Relaxed structures: P63/mmc MoTe2(0001) on Cmc21 K2S3(110)

4 cells of MoTe2(0001) on 1 of K2S3(110), with [1-100] along [1-10]; the film is strained by +3.6% and −0.2% in the plane and −1.1% along its normal. The learned potential PET-MAD placed the film on the substrate, for up to three pairs of terminations. DFT then relaxed up to 6 Å on each side of the interface, with the rest of the substrate held and the rest of the film rigid, and the same atoms of each slab alone.

The interface (16 K, 16 Mo, 24 S and 32 Te atoms), relaxed in r2SCAN+rVV10:
88
Lattice="6.1305 0 0 0 7.3464 0 0 0 64" pbc="T T F"
S 2.32 0.836 7.13
K 5.366 0.17 7.229
S 1.277 2.196 8.296
K 1.996 5.571 8.979
S 5.08 4.868 9.109
S 0.63 1.19 10.013
K 3.714 2.012 10.132
S 4.521 6.028 10.757
S 3.162 4.857 11.84
K 0.095 3.683 12.067
K 1.27 0.01 12.926
S 4.366 1.186 13.141
S 3.016 2.363 14.213
K 3.821 5.715 14.806
S 0.783 4.859 15.018
S 2.392 1.186 15.82
K 5.485 2.042 16.032
S 0.159 6.037 16.624
S 4.94 4.859 17.696
K 1.905 3.683 17.911
K 3.087 0.01 18.781
S 0.052 1.186 18.996
S 4.833 2.363 20.068
K 5.638 5.715 20.661
S 2.6 4.859 20.872
S 4.21 1.186 21.674
K 1.171 2.042 21.887
S 1.976 6.037 22.479
S 0.626 4.859 23.551
K 3.723 3.683 23.766
K 4.891 0.025 24.619
S 1.848 1.195 24.878
S 0.472 2.367 25.941
K 1.268 5.718 26.537
S 4.339 4.873 26.666
S 5.979 1.163 27.544
K 2.919 1.893 27.805
S 3.735 5.971 28.338
K 5.667 3.785 29.337
S 2.557 4.686 29.476
Te 4.599 1.651 32.397
Te 1.525 3.47 32.423
Te 4.604 5.332 32.41
Te 1.521 7.162 32.388
Mo 0.522 1.632 34.187
Mo 3.596 3.487 34.166
Mo 0.536 5.332 34.179
Mo 3.58 7.164 34.163
Te 4.586 1.647 35.944
Te 1.533 3.483 35.945
Te 4.593 5.329 35.938
Te 1.535 7.156 35.955
Te 0.554 1.657 39.501
Te 3.619 3.493 39.501
Te 0.554 5.33 39.501
Te 3.619 7.166 39.501
Mo 4.624 1.656 41.277
Mo 1.558 3.492 41.277
Mo 4.624 5.329 41.277
Mo 1.558 7.165 41.277
Te 0.552 1.655 43.053
Te 3.617 3.492 43.053
Te 0.552 5.329 43.053
Te 3.617 7.165 43.053
Te 4.617 1.66 46.538
Te 1.552 3.496 46.538
Te 4.617 5.333 46.538
Te 1.552 7.169 46.538
Mo 0.546 1.66 48.314
Mo 3.611 3.496 48.314
Mo 0.546 5.333 48.314
Mo 3.611 7.17 48.314
Te 4.618 1.657 50.091
Te 1.553 3.493 50.091
Te 4.618 5.33 50.091
Te 1.553 7.167 50.091
Te 0.584 1.65 53.478
Te 3.649 3.487 53.478
Te 0.584 5.323 53.478
Te 3.649 7.16 53.478
Mo 4.655 1.653 55.249
Mo 1.59 3.49 55.249
Mo 4.655 5.327 55.249
Mo 1.59 7.163 55.249
Te 0.587 1.651 57.02
Te 3.652 3.488 57.02
Te 0.587 5.324 57.02
Te 3.652 7.161 57.02

The slab of Cmc21 K2S3(110) alone (16 K and 24 S atoms), relaxed in r2SCAN+rVV10:
40
Lattice="6.1305 0 0 0 7.3464 0 0 0 35.84" pbc="T T F"
S 2.32 0.836 6.708
K 5.366 0.17 6.807
S 1.277 2.196 7.875
K 1.996 5.571 8.557
S 5.08 4.868 8.687
S 0.63 1.19 9.591
K 3.714 2.012 9.711
S 4.521 6.028 10.335
S 3.162 4.857 11.418
K 0.095 3.683 11.646
K 1.27 0.01 12.505
S 4.366 1.186 12.719
S 3.016 2.363 13.791
K 3.821 5.715 14.384
S 0.783 4.859 14.596
S 2.392 1.186 15.398
K 5.485 2.042 15.61
S 0.159 6.037 16.202
S 4.94 4.859 17.274
K 1.905 3.683 17.489
K 3.087 0.01 18.359
S 0.052 1.186 18.574
S 4.833 2.363 19.646
K 5.638 5.715 20.239
S 2.6 4.859 20.451
S 4.21 1.186 21.253
K 1.171 2.042 21.465
S 1.976 6.037 22.057
S 0.626 4.859 23.129
K 3.723 3.683 23.344
K 4.91 0.02 24.202
S 1.847 1.18 24.44
S 0.492 2.367 25.517
K 1.293 5.701 26.134
S 4.36 4.867 26.252
S 6.035 1.187 27.146
K 2.99 1.907 27.304
S 3.742 5.902 27.964
K 5.743 3.845 29.02
S 2.656 4.557 29.113

The strained slab of P63/mmc MoTe2(0001) alone (16 Mo and 32 Te atoms), relaxed in r2SCAN+rVV10:
48
Lattice="6.1305 0 0 0 7.3464 0 0 0 38.4" pbc="T T F"
Te 4.6 1.653 6.973
Te 1.535 3.489 6.973
Te 4.6 5.326 6.973
Te 1.535 7.162 6.973
Mo 0.528 1.656 8.746
Mo 3.593 3.493 8.746
Mo 0.528 5.329 8.746
Mo 3.593 7.166 8.746
Te 4.599 1.656 10.519
Te 1.534 3.493 10.519
Te 4.599 5.329 10.519
Te 1.534 7.166 10.518
Te 0.555 1.65 13.907
Te 3.621 3.486 13.907
Te 0.555 5.323 13.907
Te 3.621 7.16 13.907
Mo 4.625 1.649 15.684
Mo 1.56 3.486 15.684
Mo 4.625 5.322 15.684
Mo 1.56 7.159 15.684
Te 0.554 1.649 17.46
Te 3.619 3.485 17.46
Te 0.554 5.322 17.46
Te 3.619 7.158 17.46
Te 4.619 1.653 20.944
Te 1.554 3.49 20.944
Te 4.619 5.326 20.944
Te 1.554 7.163 20.944
Mo 0.548 1.653 22.721
Mo 3.613 3.49 22.721
Mo 0.548 5.326 22.721
Mo 3.613 7.163 22.721
Te 4.62 1.65 24.497
Te 1.555 3.487 24.497
Te 4.62 5.323 24.497
Te 1.555 7.16 24.497
Te 0.586 1.643 27.884
Te 3.651 3.48 27.884
Te 0.586 5.317 27.884
Te 3.651 7.153 27.884
Mo 4.657 1.647 29.656
Mo 1.591 3.483 29.656
Mo 4.657 5.32 29.656
Mo 1.591 7.157 29.656
Te 0.588 1.644 31.427
Te 3.654 3.481 31.427
Te 0.588 5.318 31.427
Te 3.654 7.154 31.427
